Relaxed point defects in BP (P63mc)

Each is one defect in a periodic cell, named by the atoms that it adds and removes. Nearby atoms may have rearranged, and its site needn't be the most stable one. Unless it was free, the lattice is the bulk crystal's, which may come from another functional.

P in place of one B atom (B89P91, charge +1, atomic moments summing to 0.3 μB), loosely relaxed in r2SCAN:
180
Lattice="9.6137 0 0 4.8068 8.3257 0 0 0 26.2388" pbc="T T T"
B 3.26 1.841 0.011
B 6.368 1.849 0.01
B 4.81 4.63 0.006
B 8.005 4.653 0.009
B 11.237 4.651 0.006
B 6.434 7.406 0.01
B 9.623 7.394 0.002
B 12.814 7.404 0.008
P 3.22 1.856 1.992
P 6.403 1.86 1.991
P 4.811 4.631 1.993
P 8.013 4.639 1.996
P 11.224 4.635 1.993
P 6.419 7.407 1.998
P 9.621 7.405 1.988
P 12.822 7.408 1.994
P 9.612 1.858 2.143
B 6.411 0.006 2.649
B 3.212 0.004 2.651
B 1.63 2.787 2.662
B 4.808 2.781 2.659
B 7.984 2.792 2.666
B 3.21 5.553 2.655
B 6.406 5.554 2.656
B 9.618 5.554 2.651
B 4.81 8.306 2.674
P 3.21 0.003 4.616
P 6.412 0.004 4.615
P 1.611 2.781 4.63
P 4.809 2.78 4.621
P 8.007 2.783 4.632
P 3.207 5.555 4.619
P 6.412 5.555 4.62
P 9.617 5.555 4.615
P 4.81 8.321 4.636
B 1.606 0.924 5.272
B 4.808 0.927 5.269
B 8.009 0.925 5.272
B 3.208 3.704 5.274
B 6.404 3.705 5.275
B 9.613 3.704 5.27
B 4.807 6.47 5.277
B 8.012 6.477 5.269
B 11.216 6.477 5.268
P 1.605 0.926 7.237
P 4.808 0.927 7.234
P 8.011 0.926 7.237
P 3.206 3.703 7.238
P 6.408 3.703 7.239
P 9.615 3.703 7.236
P 4.807 6.474 7.24
P 8.013 6.477 7.235
P 11.217 6.477 7.234
B 3.204 1.849 7.886
B 6.407 1.85 7.887
B 9.612 1.849 7.885
B 4.805 4.623 7.892
B 8.009 4.625 7.886
B 11.214 4.625 7.887
B 6.407 7.399 7.885
B 9.612 7.4 7.885
B 12.817 7.399 7.887
P 9.613 1.85 9.85
P 6.409 7.4 9.85
P 9.613 7.4 9.85
P 3.205 1.85 9.851
P 6.407 1.85 9.851
P 4.806 4.624 9.854
P 8.01 4.626 9.85
P 11.215 4.626 9.851
P 12.817 7.399 9.851
B 4.803 2.772 10.503
B 8.008 2.772 10.5
B 11.213 2.773 10.5
B 6.405 5.548 10.502
B 9.61 5.548 10.501
B 12.814 5.548 10.503
B 8.008 8.323 10.5
B 11.212 8.323 10.501
B 14.417 8.323 10.5
P 4.804 2.772 12.465
P 8.008 2.773 12.463
P 11.213 2.773 12.463
P 6.406 5.548 12.464
P 9.611 5.548 12.464
P 12.815 5.548 12.465
P 8.008 8.323 12.463
P 11.213 8.323 12.464
P 14.418 8.323 12.462
B 1.596 0.92 13.116
B 4.801 0.919 13.117
B 8.006 0.92 13.116
B 3.198 3.695 13.118
B 6.404 3.695 13.117
B 9.608 3.695 13.116
B 4.801 6.471 13.116
B 8.006 6.471 13.116
B 11.21 6.471 13.117
P 1.597 0.921 15.103
P 4.802 0.92 15.104
P 8.006 0.921 15.103
P 3.199 3.696 15.105
P 6.404 3.696 15.104
P 9.609 3.696 15.104
P 4.802 6.471 15.104
P 8.007 6.471 15.103
P 11.21 6.471 15.104
B 4.805 2.773 15.762
B 8.009 2.773 15.762
B 11.213 2.773 15.762
B 6.408 5.549 15.761
B 9.611 5.548 15.762
B 12.815 5.549 15.762
B 8.009 8.324 15.761
B 11.214 8.324 15.762
B 14.418 8.324 15.762
P 4.804 2.772 17.721
P 8.009 2.772 17.723
P 11.213 2.773 17.723
P 6.408 5.548 17.72
P 9.611 5.548 17.722
P 12.814 5.548 17.721
P 8.009 8.323 17.721
P 11.212 8.323 17.722
P 14.418 8.323 17.722
B 3.205 1.849 18.375
B 6.409 1.849 18.375
B 9.614 1.849 18.377
B 4.807 4.627 18.369
B 8.012 4.625 18.376
B 11.214 4.625 18.377
B 6.41 7.401 18.375
B 9.613 7.4 18.377
B 12.817 7.401 18.375
P 3.206 1.849 20.338
P 6.407 1.849 20.338
P 9.614 1.849 20.341
P 4.806 4.626 20.327
P 8.012 4.624 20.34
P 11.214 4.624 20.34
P 6.411 7.399 20.338
P 9.613 7.398 20.34
P 12.815 7.399 20.338
B 1.605 0.926 20.993
B 4.809 0.925 20.995
B 8.013 0.927 20.994
B 3.211 3.704 20.982
B 6.407 3.704 20.983
B 9.616 3.699 21
B 4.809 6.477 20.984
B 8.014 6.475 20.996
B 11.217 6.476 20.996
P 3.216 3.708 22.941
P 6.395 3.708 22.942
P 4.806 6.469 22.944
P 1.614 0.923 22.957
P 4.808 0.925 22.959
P 8.002 0.925 22.958
P 9.614 3.7 22.968
P 8.014 6.474 22.959
P 11.215 6.475 22.96
B 0.005 0.004 23.583
B 3.214 0 23.617
B 6.407 0 23.617
B 1.625 2.784 23.587
B 4.808 2.778 23.612
B 7.996 2.786 23.589
B 3.207 5.556 23.612
B 6.412 5.556 23.611
B 9.617 5.55 23.619
P 1.828 2.859 25.52
P 7.807 2.855 25.528
P 4.813 8.207 25.53
P 3.222 0 25.577
P 6.405 0.001 25.577
P 4.806 2.777 25.579
P 9.62 5.539 25.58
P 3.212 5.556 25.578
P 6.4 5.556 25.576
P 9.595 1.914 26.224

B in place of one P atom (B91P89, charge -1, atomic moments summing to 0.6 μB), loosely relaxed in r2SCAN:
180
Lattice="9.6137 0 0 4.8068 8.3257 0 0 0 26.2388" pbc="T T T"
B 3.204 1.851 0
B 6.42 1.853 0.002
B 4.812 4.629 0
B 8.016 4.624 0.003
B 11.217 4.623 0.002
B 6.41 7.405 0.003
B 9.62 7.404 -0.002
B 12.827 7.407 0.003
B 9.615 1.847 0.142
B 9.559 1.809 1.942
P 3.171 1.843 1.978
P 6.453 1.853 1.981
P 4.812 4.63 1.986
P 8.023 4.604 1.987
P 11.197 4.606 1.981
P 6.393 7.423 1.987
P 9.621 7.407 1.982
P 12.844 7.435 1.983
B 3.208 -0.001 2.638
B 6.422 0.008 2.638
B 9.641 0.142 2.6
B 8.151 2.738 2.607
B 11.145 2.743 2.623
B 4.818 2.779 2.638
B 6.423 5.56 2.634
B 9.615 5.558 2.639
B 12.824 5.562 2.638
P 3.206 0.005 4.598
P 6.419 0.007 4.599
P 9.618 0.018 4.565
P 4.811 2.778 4.596
P 8.027 2.773 4.568
P 11.2 2.769 4.576
P 3.208 5.556 4.596
P 6.411 5.554 4.594
P 9.617 5.553 4.6
B 8.02 0.931 5.25
B 3.199 3.699 5.244
B 6.42 3.698 5.245
B 4.809 6.49 5.244
B 1.599 0.926 5.253
B 4.809 0.925 5.252
B 9.612 3.701 5.256
B 8.012 6.477 5.253
B 11.216 6.48 5.253
P 1.604 0.927 7.214
P 4.81 0.928 7.216
P 8.015 0.928 7.212
P 3.204 3.701 7.211
P 6.412 3.701 7.211
P 9.615 3.703 7.216
P 4.808 6.48 7.21
P 8.013 6.477 7.217
P 11.219 6.478 7.217
B 3.203 1.85 7.872
B 6.41 1.85 7.872
B 9.613 1.85 7.873
B 4.806 4.626 7.868
B 8.01 4.625 7.873
B 11.215 4.625 7.873
B 6.407 7.401 7.872
B 9.613 7.401 7.873
B 12.818 7.402 7.873
P 3.205 1.851 9.837
P 6.41 1.851 9.837
P 9.613 1.851 9.837
P 4.806 4.626 9.835
P 8.011 4.626 9.838
P 11.216 4.626 9.838
P 6.408 7.401 9.837
P 9.614 7.401 9.837
P 12.819 7.401 9.837
B 4.804 2.773 10.494
B 8.009 2.773 10.495
B 11.213 2.773 10.494
B 6.406 5.548 10.494
B 9.611 5.548 10.494
B 12.816 5.549 10.494
B 8.008 8.324 10.493
B 11.213 8.324 10.494
B 14.418 8.324 10.494
P 1.6 2.774 12.458
P 4.804 2.774 12.458
P 8.009 2.773 12.459
P 3.203 5.549 12.458
P 6.406 5.548 12.458
P 9.611 5.548 12.458
P 8.009 8.324 12.457
P 11.214 8.324 12.458
P 14.418 8.323 12.458
B 1.597 0.921 13.115
B 4.802 0.921 13.115
B 8.006 0.921 13.116
B 3.199 3.696 13.117
B 6.404 3.696 13.117
B 9.609 3.696 13.116
B 4.802 6.471 13.117
B 8.006 6.471 13.115
B 11.211 6.471 13.116
P 1.598 0.921 15.105
P 4.803 0.921 15.105
P 8.007 0.921 15.106
P 3.2 3.696 15.106
P 6.405 3.696 15.106
P 9.609 3.696 15.106
P 4.802 6.471 15.106
P 8.007 6.471 15.105
P 11.212 6.471 15.106
B 1.601 2.773 15.767
B 4.805 2.773 15.768
B 8.01 2.773 15.768
B 3.203 5.549 15.769
B 6.407 5.548 15.769
B 9.612 5.549 15.768
B 4.806 8.324 15.767
B 8.01 8.324 15.767
B 11.214 8.324 15.767
P 1.6 2.773 17.73
P 4.805 2.773 17.732
P 8.01 2.773 17.731
P 3.203 5.548 17.732
P 6.407 5.548 17.732
P 9.612 5.547 17.731
P 4.805 8.323 17.73
P 8.009 8.323 17.73
P 11.215 8.323 17.73
B 9.615 1.85 18.386
B 3.205 1.85 18.386
B 6.41 1.85 18.387
B 4.808 4.625 18.39
B 8.012 4.625 18.387
B 11.217 4.625 18.388
B 6.41 7.401 18.387
B 9.615 7.401 18.385
B 12.819 7.401 18.387
P 3.204 1.849 20.353
P 6.41 1.849 20.353
P 9.614 1.849 20.353
P 4.807 4.624 20.357
P 8.012 4.624 20.354
P 11.216 4.624 20.354
P 6.409 7.4 20.353
P 9.614 7.399 20.351
P 12.819 7.4 20.354
B 1.605 0.927 21.009
B 4.81 0.926 21.006
B 8.015 0.927 21.01
B 3.207 3.701 21.011
B 6.413 3.701 21.011
B 9.617 3.701 21.009
B 4.81 6.477 21.01
B 8.014 6.477 21.007
B 11.219 6.477 21.007
P 1.602 0.926 22.976
P 4.809 0.925 22.972
P 8.017 0.927 22.977
P 3.203 3.698 22.98
P 6.414 3.699 22.979
P 9.616 3.698 22.977
P 4.809 6.479 22.978
P 8.013 6.475 22.973
P 11.218 6.475 22.973
B 0.006 0.004 23.639
B 3.209 0.003 23.624
B 6.415 0.003 23.624
B 1.603 2.775 23.642
B 4.812 2.777 23.628
B 8.019 2.776 23.64
B 3.21 5.553 23.628
B 6.413 5.552 23.627
B 9.619 5.552 23.625
P 3.205 0 25.588
P 6.416 0.002 25.588
P 9.62 0.029 25.609
P 4.81 2.775 25.592
P 8.041 2.765 25.611
P 11.193 2.762 25.613
P 9.615 5.549 25.589
P 3.206 5.553 25.593
P 6.416 5.553 25.591

B in place of one P atom (B191P189, charge -2), relaxed in r2SCAN:
380
Lattice="-11.216 -8.3257 0 1.6023 -13.8762 0 -4.8068 2.7752 26.2388" pbc="T T T"
B -8.01 -17.582 0.004
B 0.011 -14.791 0.004
B -1.589 -12.022 0.004
B 0.007 -9.258 0.004
B -9.616 -9.24 0.004
B -8.016 -6.469 0.004
B -9.608 -20.348 0.138
B -9.608 -20.348 1.988
P -8.022 -17.618 1.989
P -4.807 -17.576 1.983
P -9.609 -14.806 1.983
P -6.408 -14.805 1.983
P -3.194 -14.794 1.983
P -8.013 -12.017 1.984
P -4.797 -12.021 1.983
P -1.551 -12.014 1.99
P -3.195 -9.252 1.983
P 0.019 -9.293 1.989
P -9.64 -9.212 1.99
P -6.411 -9.243 1.983
P -8.054 -6.461 1.989
P -4.808 -6.472 1.983
P -1.596 -6.48 1.983
P -3.196 -3.693 1.983
P 0.004 -3.692 1.983
P -1.565 -0.887 1.99
B -8.135 -19.495 2.59
B -9.611 -16.658 2.632
B -6.422 -16.659 2.633
B -3.203 -16.647 2.636
B -8.01 -13.871 2.636
B -4.804 -13.874 2.636
B -1.59 -13.868 2.631
B 0.129 -11.17 2.591
B -9.613 -11.076 2.632
B -6.405 -11.096 2.636
B -3.183 -11.107 2.632
B -8.016 -8.315 2.632
B -4.802 -8.325 2.636
B -1.583 -8.335 2.633
B -11.212 -8.178 2.592
B -6.423 -5.554 2.632
B -3.201 -5.548 2.636
B 0.005 -5.545 2.636
B -1.597 -2.752 2.632
P -8.024 -19.433 4.554
P -9.611 -16.659 4.592
P -6.411 -16.656 4.594
P -11.212 -13.875 4.597
P -8.01 -13.875 4.597
P -4.803 -13.875 4.597
P -1.591 -13.869 4.592
P -9.614 -11.091 4.594
P -6.407 -11.097 4.597
P -3.193 -11.101 4.594
P 0.018 -11.108 4.554
P -11.212 -8.306 4.554
P -8.017 -8.318 4.592
P -4.805 -8.324 4.598
P -1.594 -8.331 4.594
P -6.414 -5.549 4.594
P -3.201 -5.549 4.597
P -4.803 -2.772 4.598
P -1.595 -2.766 4.594
B -9.612 -18.509 5.246
B -6.423 -18.508 5.243
B 0.012 -12.943 5.246
B -11.214 -10.153 5.244
B -1.584 -10.184 5.244
B -9.62 -7.392 5.246
B -3.198 -7.401 5.25
B -4.808 -4.624 5.25
B -1.599 -4.618 5.25
B -11.21 -15.727 5.251
B -8.013 -15.726 5.251
B -4.808 -15.726 5.25
B -3.198 -12.951 5.251
B -9.612 -12.943 5.25
B -6.407 -12.948 5.252
B -8.01 -10.168 5.251
B -4.8 -10.175 5.25
B -6.411 -7.399 5.251
B -3.201 -1.843 5.251
P -9.611 -18.503 7.206
P -11.214 -15.727 7.214
P -8.01 -15.727 7.214
P -4.806 -15.727 7.214
P -9.612 -12.948 7.214
P -6.407 -12.95 7.216
P -3.201 -12.95 7.214
P 0.005 -12.949 7.206
P -11.213 -10.17 7.207
P -8.011 -10.173 7.214
P -4.802 -10.175 7.214
P -1.596 -10.177 7.207
P -9.614 -7.398 7.206
P -6.409 -7.399 7.214
P -3.201 -7.401 7.214
P -8.014 -4.627 7.207
P -4.807 -4.625 7.214
P -1.6 -4.623 7.214
P -3.201 -1.848 7.214
B -11.213 -17.577 7.87
B -8.012 -17.577 7.871
B -9.613 -14.799 7.872
B -6.409 -14.8 7.873
B -3.204 -14.8 7.871
B -11.215 -12.02 7.871
B -8.01 -12.023 7.873
B -4.804 -12.025 7.873
B -1.597 -12.025 7.87
B -3.199 -9.252 7.871
B -9.614 -9.245 7.871
B -6.407 -9.249 7.871
B -11.214 -6.473 7.871
B -8.013 -6.474 7.871
B -4.805 -6.476 7.872
B -1.6 -6.473 7.872
B -6.412 -3.701 7.871
B -3.204 -3.698 7.871
B -1.599 -0.92 7.87
P -11.215 -17.577 9.834
P -8.011 -17.577 9.834
P -9.613 -14.802 9.835
P -6.408 -14.802 9.837
P -3.203 -14.801 9.835
P -11.215 -12.025 9.835
P -8.011 -12.026 9.837
P -4.805 -12.026 9.836
P -1.6 -12.026 9.833
P -9.613 -9.25 9.834
P -6.408 -9.25 9.835
P -3.203 -9.251 9.835
P -11.215 -6.475 9.833
P -8.011 -6.475 9.834
P -4.806 -6.476 9.835
P -1.601 -6.476 9.835
P -6.409 -3.701 9.835
P -3.204 -3.7 9.835
P -1.601 -0.924 9.833
B -11.215 -19.426 10.493
B -9.614 -16.651 10.493
B -6.41 -16.651 10.494
B -11.216 -13.875 10.494
B -8.012 -13.875 10.494
B -4.806 -13.875 10.494
B -9.614 -11.099 10.494
B -6.409 -11.1 10.494
B -3.203 -11.1 10.493
B -11.216 -8.324 10.493
B -8.012 -8.325 10.493
B -4.806 -8.325 10.493
B -1.601 -8.325 10.493
B -9.614 -5.55 10.493
B -6.41 -5.55 10.493
B -3.204 -5.55 10.493
B -4.807 -2.775 10.493
B -1.602 -2.773 10.493
B -3.204 0.001 10.493
P -11.216 -19.427 12.455
P -9.614 -16.652 12.456
P -6.409 -16.652 12.457
P -11.216 -13.877 12.457
P -8.011 -13.877 12.457
P -4.806 -13.877 12.457
P -12.818 -11.102 12.456
P -9.614 -11.102 12.456
P -6.409 -11.101 12.457
P -3.205 -11.102 12.456
P -11.216 -8.327 12.455
P -8.012 -8.326 12.456
P -4.807 -8.326 12.457
P -1.603 -8.326 12.456
P -9.614 -5.551 12.456
P -6.409 -5.551 12.456
P -3.204 -5.551 12.456
P -4.807 -2.776 12.456
P -3.204 -0.001 12.456
B -9.614 -18.502 13.115
B -11.217 -15.727 13.115
B -8.012 -15.727 13.116
B -12.819 -12.951 13.115
B -9.614 -12.951 13.115
B -6.41 -12.951 13.115
B -3.205 -12.951 13.115
B -11.217 -10.176 13.115
B -8.012 -10.176 13.115
B -4.807 -10.176 13.115
B -1.603 -10.176 13.115
B -12.819 -7.401 13.115
B -9.615 -7.4 13.115
B -6.41 -7.4 13.115
B -3.205 -7.401 13.115
B -8.012 -4.626 13.115
B -4.808 -4.626 13.115
B -6.41 -1.85 13.116
B -3.205 -1.85 13.115
P -9.615 -18.501 15.103
P -11.217 -15.726 15.103
P -8.012 -15.726 15.103
P -12.819 -12.951 15.103
P -9.614 -12.951 15.103
P -6.41 -12.951 15.103
P -3.205 -12.951 15.103
P -11.217 -10.176 15.103
P -8.012 -10.176 15.103
P -4.807 -10.175 15.103
P -1.603 -10.176 15.103
P -12.819 -7.401 15.103
P -9.614 -7.4 15.103
P -6.41 -7.4 15.103
P -3.205 -7.401 15.103
P -8.012 -4.625 15.103
P -4.807 -4.626 15.102
P -6.409 -1.85 15.103
P -3.205 -1.85 15.103
B -11.216 -19.427 15.765
B -12.818 -16.652 15.765
B -9.614 -16.652 15.765
B -11.216 -13.877 15.765
B -8.011 -13.877 15.765
B -4.806 -13.877 15.765
B -12.818 -11.102 15.764
B -9.613 -11.102 15.765
B -6.409 -11.101 15.765
B -3.204 -11.101 15.765
B -11.216 -8.326 15.765
B -8.011 -8.326 15.765
B -4.807 -8.326 15.765
B -9.614 -5.551 15.765
B -6.409 -5.551 15.765
B -3.204 -5.551 15.765
B -8.011 -2.776 15.765
B -4.806 -2.776 15.765
B -3.204 -0.001 15.765
P -12.818 -16.651 17.727
P -9.614 -16.651 17.727
P -11.216 -13.875 17.727
P -8.011 -13.875 17.727
P -4.807 -13.875 17.727
P -12.818 -11.1 17.726
P -9.613 -11.1 17.726
P -6.409 -11.099 17.727
P -3.205 -11.1 17.727
P -11.215 -8.325 17.727
P -8.01 -8.325 17.727
P -4.806 -8.325 17.727
P -12.818 -5.55 17.727
P -9.613 -5.549 17.726
P -6.408 -5.549 17.727
P -3.204 -5.549 17.727
P -8.011 -2.774 17.727
P -4.807 -2.774 17.726
P -3.204 0.001 17.726
B -11.215 -17.576 18.383
B -12.817 -14.801 18.383
B -9.612 -14.801 18.383
B -6.408 -14.801 18.383
B -11.215 -12.026 18.382
B -8.01 -12.026 18.382
B -4.806 -12.026 18.384
B -12.817 -9.25 18.382
B -9.612 -9.25 18.382
B -6.408 -9.25 18.383
B -3.203 -9.251 18.384
B -14.42 -6.475 18.383
B -11.215 -6.475 18.382
B -8.01 -6.475 18.382
B -4.805 -6.475 18.383
B -9.613 -3.7 18.383
B -6.408 -3.7 18.383
B -3.204 -3.7 18.382
B -4.806 -0.925 18.382
P -11.215 -17.575 20.349
P -12.817 -14.8 20.348
P -9.614 -14.8 20.348
P -6.409 -14.799 20.348
P -11.215 -12.024 20.347
P -8.011 -12.024 20.347
P -4.806 -12.023 20.349
P -12.817 -9.248 20.347
P -9.612 -9.249 20.347
P -6.406 -9.248 20.349
P -3.203 -9.249 20.35
P -14.42 -6.472 20.349
P -11.214 -6.474 20.347
P -8.008 -6.474 20.347
P -4.805 -6.474 20.349
P -9.612 -3.699 20.348
P -6.407 -3.697 20.348
P -3.203 -3.697 20.347
P -4.806 -0.921 20.347
B -12.816 -18.5 21.007
B -11.214 -15.726 21.005
B -8.01 -15.725 21.003
B -9.612 -12.95 21.002
B -12.817 -12.95 21.002
B -6.407 -12.95 21.002
B -14.419 -10.173 21.002
B -11.214 -10.174 21.002
B -8.008 -10.175 21.002
B -4.804 -10.174 21.007
B -12.816 -7.399 21.002
B -9.61 -7.399 21.002
B -6.405 -7.399 21.006
B -3.202 -7.4 21.007
B -11.214 -4.624 21.002
B -8.008 -4.625 21.003
B -4.804 -4.624 21.002
B -6.407 -1.848 21.003
B -4.805 0.928 21.005
P -12.819 -18.496 22.973
P -11.22 -15.727 22.972
P -12.817 -12.949 22.967
P -9.614 -12.95 22.967
P -6.406 -12.947 22.967
P -14.418 -10.169 22.967
P -11.214 -10.173 22.967
P -8.007 -10.174 22.967
P -4.8 -10.171 22.974
P -12.816 -7.396 22.967
P -9.608 -7.4 22.967
P -6.399 -7.402 22.972
P -3.202 -7.402 22.973
P -11.214 -4.623 22.968
P -8.006 -4.624 22.968
P -4.803 -4.623 22.967
P -9.613 -1.848 22.968
P -6.407 -1.844 22.968
P -4.804 0.936 22.972
B -12.817 -16.65 23.639
B -14.417 -13.876 23.623
B -11.214 -13.876 23.622
B -8.009 -13.874 23.619
B -12.816 -11.099 23.62
B -9.61 -11.099 23.619
B -6.404 -11.098 23.623
B -3.201 -11.095 23.64
B -14.418 -8.32 23.623
B -11.213 -8.323 23.62
B -8.005 -8.324 23.623
B -4.8 -8.325 23.64
B -6.404 -5.551 23.622
B -12.816 -5.547 23.623
B -9.61 -5.549 23.619
B -11.215 -2.773 23.622
B -8.008 -2.773 23.619
B -4.803 -2.772 23.619
B -6.404 0.005 23.622
P -12.845 -16.665 25.61
P -14.418 -13.881 25.587
P -11.22 -13.878 25.587
P -8.007 -13.872 25.583
P -12.817 -11.097 25.583
P -9.61 -11.098 25.583
P -6.398 -11.094 25.587
P -3.201 -11.061 25.611
P -14.419 -8.311 25.587
P -11.213 -8.321 25.583
P -7.999 -8.327 25.587
P -4.772 -8.341 25.611
P -6.398 -5.554 25.587
P -12.822 -5.541 25.587
P -9.61 -5.548 25.583
P -11.22 -2.775 25.587
P -8.007 -2.772 25.583
P -4.803 -2.771 25.583
P -6.404 0.013 25.586
B -9.61 -14.799 26.234
B -14.417 -12.027 26.235
B -11.213 -12.025 26.235
B -8.004 -12.021 26.234
B -12.817 -9.246 26.235
B -9.608 -9.247 26.235
B -11.215 -6.47 26.235
B -8.006 -6.474 26.235
B -9.611 -3.697 26.235
B -6.404 -3.701 26.235
B -8.005 -0.921 26.235
B -4.803 -0.92 26.235
